Relaxed structures: P42/mnm MgF2(110) on Fm-3m Mg2Sn(110)

3 cells of MgF2(110) on 2 of Mg2Sn(110), with [1-10] along [001]; the film is strained by +4.9% and +3.9% in the plane and −1.5% along its normal. The learned potential PET-MAD placed the film on the substrate, for up to three pairs of terminations. DFT then relaxed up to 6 Å on each side of the interface, with the rest of the substrate held and the rest of the film rigid, and the same atoms of each slab alone.

The interface (72 F, 76 Mg and 20 Sn atoms), relaxed in r2SCAN+rVV10:
168
Lattice="0 6.7374 0 -9.5282 0 0 0 0 56" pbc="T T F"
Sn -7.144 3.37 7.135
Sn -2.38 3.37 7.135
Mg -9.525 1.825 7.42
Mg -4.761 1.825 7.42
Mg -9.525 4.908 7.421
Mg -4.761 4.908 7.421
Sn -4.766 0 9.63
Sn -0.001 0 9.63
Mg -7.146 1.732 9.604
Mg -2.381 1.732 9.604
Mg -7.143 5.004 9.601
Mg -2.379 5.004 9.601
Mg -4.764 1.684 12.026
Mg 0 1.684 12.026
Sn -7.146 3.369 12.026
Sn -2.382 3.369 12.026
Mg -4.764 5.053 12.026
Mg 0 5.053 12.026
Sn -4.764 0 14.408
Sn 0 0 14.408
Mg -7.146 1.684 14.408
Mg -2.382 1.684 14.408
Mg -7.146 5.053 14.408
Mg -2.382 5.053 14.408
Mg -4.764 1.684 16.791
Mg 0 1.684 16.791
Sn -7.146 3.369 16.791
Sn -2.382 3.369 16.791
Mg -4.764 5.053 16.791
Mg 0 5.053 16.791
Sn -4.764 0 19.173
Sn 0 0 19.173
Mg -7.146 1.684 19.173
Mg -2.382 1.684 19.173
Mg -7.146 5.053 19.173
Mg -2.382 5.053 19.173
Mg -4.764 1.684 21.555
Mg 0 1.684 21.555
Sn -7.146 3.369 21.555
Sn -2.382 3.369 21.555
Mg -4.764 5.053 21.555
Mg 0 5.053 21.555
Sn -4.764 0 23.937
Sn 0 0 23.937
Mg -7.146 1.684 23.937
Mg -2.382 1.684 23.937
Mg -7.146 5.053 23.937
Mg -2.382 5.053 23.937
Mg -4.763 1.663 26.348
Mg -0.001 1.686 26.329
Sn -7.131 3.369 26.329
Sn -2.397 3.369 26.328
Mg -4.763 5.076 26.348
Mg -0.001 5.052 26.329
Sn -0.001 0.001 28.636
Mg -7.15 1.707 28.689
Mg -2.378 1.711 28.693
Mg -7.149 5.032 28.69
Mg -2.378 5.029 28.693
Sn -4.764 0.001 28.805
F -6.667 3.371 30.078
F -2.861 3.371 30.056
F -0.015 3.371 30.402
Mg -0.017 0.002 31.489
Mg -6.325 0.003 31.599
Mg -3.24 0.002 31.596
F -7.881 1.324 31.586
F -1.682 1.323 31.582
Mg -8.025 3.371 31.596
Mg -4.792 3.371 31.571
Mg -1.536 3.371 31.595
F -7.88 5.418 31.587
F -1.682 5.419 31.582
F -4.785 1.387 31.743
F -4.785 5.356 31.744
F -6.389 3.371 32.762
F -3.181 3.371 32.752
F -0.018 3.371 32.885
F -6.372 0.003 33.548
F -3.194 0.003 33.546
F -0.019 0.003 33.484
Mg -7.964 0.003 34.764
Mg -4.783 0.003 34.782
Mg -1.602 0.003 34.764
F -7.955 2.056 34.776
F -4.783 2.064 34.759
F -1.613 2.056 34.773
Mg -6.372 3.372 34.757
Mg -3.196 3.372 34.754
Mg -0.019 3.372 34.803
F -7.955 4.689 34.775
F -4.783 4.681 34.759
F -1.613 4.688 34.772
F -6.371 0.003 36.026
F -3.195 0.003 36.026
F -0.019 0.003 36.026
F -6.372 3.373 36.729
F -3.195 3.373 36.729
F -0.019 3.373 36.729
Mg -6.372 0.005 37.974
Mg -3.196 0.005 37.974
Mg -0.02 0.005 37.974
F -7.96 1.319 37.976
F -4.784 1.319 37.976
F -1.607 1.319 37.976
Mg -7.96 3.373 37.975
Mg -4.784 3.373 37.975
Mg -1.607 3.373 37.975
F -7.959 5.427 37.976
F -4.783 5.427 37.976
F -1.607 5.427 37.976
F -6.371 3.372 39.22
F -3.195 3.372 39.22
F -0.019 3.372 39.22
F -6.372 0.004 39.922
F -3.195 0.004 39.922
F -0.019 0.004 39.922
Mg -7.96 0.004 41.169
Mg -4.784 0.004 41.169
Mg -1.607 0.004 41.169
F -7.959 2.058 41.169
F -4.783 2.058 41.169
F -1.607 2.058 41.169
Mg -6.372 3.373 41.168
Mg -3.196 3.373 41.168
Mg -0.02 3.373 41.168
F -7.96 4.688 41.17
F -4.784 4.688 41.17
F -1.607 4.688 41.17
F -6.371 0.003 42.413
F -3.195 0.003 42.413
F -0.019 0.003 42.413
F -6.372 3.373 43.116
F -3.195 3.373 43.116
F -0.019 3.373 43.116
Mg -7.96 3.374 44.335
Mg -4.784 3.374 44.335
Mg -1.608 3.374 44.335
Mg -6.372 0.004 44.408
Mg -3.196 0.004 44.408
Mg -0.02 0.004 44.408
F -7.959 1.331 44.376
F -4.783 1.331 44.376
F -1.607 1.331 44.376
F -7.958 5.414 44.376
F -4.782 5.414 44.376
F -1.606 5.414 44.376
F -6.371 3.375 45.605
F -3.195 3.375 45.605
F -0.019 3.375 45.605
F -6.37 0.002 46.36
F -3.194 0.002 46.36
F -0.018 0.002 46.36
Mg -6.373 3.372 47.514
Mg -3.196 3.372 47.514
Mg -0.02 3.372 47.514
Mg -7.957 0.003 47.746
Mg -4.78 0.003 47.746
Mg -1.604 0.003 47.746
F -7.96 2.128 47.707
F -4.784 2.128 47.707
F -1.608 2.128 47.707
F -7.96 4.616 47.707
F -4.784 4.616 47.707
F -1.608 4.616 47.707
F -6.368 0.003 48.846
F -3.192 0.003 48.846
F -0.016 0.003 48.846

The strained slab of P42/mnm MgF2(110) alone (72 F and 36 Mg atoms), relaxed in r2SCAN+rVV10:
108
Lattice="0 6.7374 0 -9.5282 0 0 0 0 32" pbc="T T F"
F -6.372 3.37 6.736
F -3.196 3.37 6.736
F -0.019 3.37 6.736
Mg -7.959 3.371 7.819
Mg -4.784 3.371 7.819
Mg -1.607 3.371 7.819
F -7.959 1.248 7.874
F -4.782 1.248 7.874
F -1.606 1.248 7.874
F -7.958 5.494 7.875
F -4.783 5.495 7.875
F -1.606 5.494 7.875
Mg -6.371 0.003 8.058
Mg -3.194 0.002 8.058
Mg -0.018 0.002 8.058
F -6.372 3.371 9.223
F -3.195 3.371 9.223
F -0.019 3.37 9.223
F -6.37 0.004 9.969
F -3.194 0.004 9.968
F -0.018 0.003 9.969
Mg -7.958 0.003 11.237
Mg -4.782 0.003 11.237
Mg -1.606 0.003 11.237
F -7.958 2.043 11.204
F -4.783 2.044 11.206
F -1.606 2.044 11.205
Mg -6.371 3.372 11.171
Mg -3.195 3.372 11.171
Mg -0.018 3.371 11.171
F -7.959 4.7 11.204
F -4.783 4.7 11.205
F -1.606 4.699 11.204
F -6.37 0.002 12.456
F -3.194 0.002 12.456
F -0.018 0.002 12.456
F -6.371 3.372 13.159
F -3.195 3.372 13.159
F -0.018 3.372 13.159
Mg -6.371 0.004 14.404
Mg -3.195 0.004 14.404
Mg -0.019 0.004 14.404
F -7.959 1.318 14.406
F -4.783 1.318 14.406
F -1.607 1.318 14.406
Mg -7.959 3.372 14.405
Mg -4.783 3.372 14.405
Mg -1.607 3.372 14.405
F -7.958 5.426 14.406
F -4.782 5.426 14.406
F -1.606 5.426 14.406
F -6.37 3.371 15.649
F -3.194 3.371 15.649
F -0.018 3.371 15.649
F -6.371 0.003 16.352
F -3.195 0.003 16.352
F -0.018 0.003 16.352
Mg -7.959 0.003 17.598
Mg -4.783 0.003 17.598
Mg -1.607 0.003 17.598
F -7.958 2.057 17.599
F -4.782 2.057 17.599
F -1.606 2.057 17.599
Mg -6.371 3.372 17.598
Mg -3.195 3.372 17.598
Mg -0.019 3.372 17.598
F -7.959 4.687 17.599
F -4.783 4.687 17.599
F -1.607 4.687 17.599
F -6.37 0.002 18.843
F -3.194 0.002 18.843
F -0.018 0.002 18.843
F -6.371 3.372 19.545
F -3.195 3.372 19.545
F -0.018 3.372 19.545
Mg -6.371 0.003 20.837
Mg -3.195 0.003 20.837
Mg -0.019 0.003 20.837
F -7.958 1.33 20.805
F -4.782 1.33 20.805
F -1.606 1.33 20.805
Mg -7.959 3.373 20.765
Mg -4.783 3.373 20.765
Mg -1.607 3.373 20.765
F -7.957 5.413 20.805
F -4.781 5.413 20.805
F -1.605 5.413 20.805
F -6.37 3.374 22.035
F -3.194 3.374 22.035
F -0.018 3.374 22.035
F -6.369 0.001 22.79
F -3.193 0.001 22.79
F -0.017 0.001 22.79
Mg -6.372 3.371 23.943
Mg -3.196 3.371 23.943
Mg -0.02 3.371 23.943
F -7.959 2.127 24.136
F -4.783 2.127 24.136
F -1.607 2.127 24.136
F -7.96 4.615 24.136
F -4.784 4.615 24.136
F -1.607 4.615 24.136
Mg -7.956 0.002 24.176
Mg -4.78 0.002 24.176
Mg -1.604 0.002 24.176
F -6.367 0.002 25.275
F -3.191 0.002 25.275
F -0.015 0.002 25.275
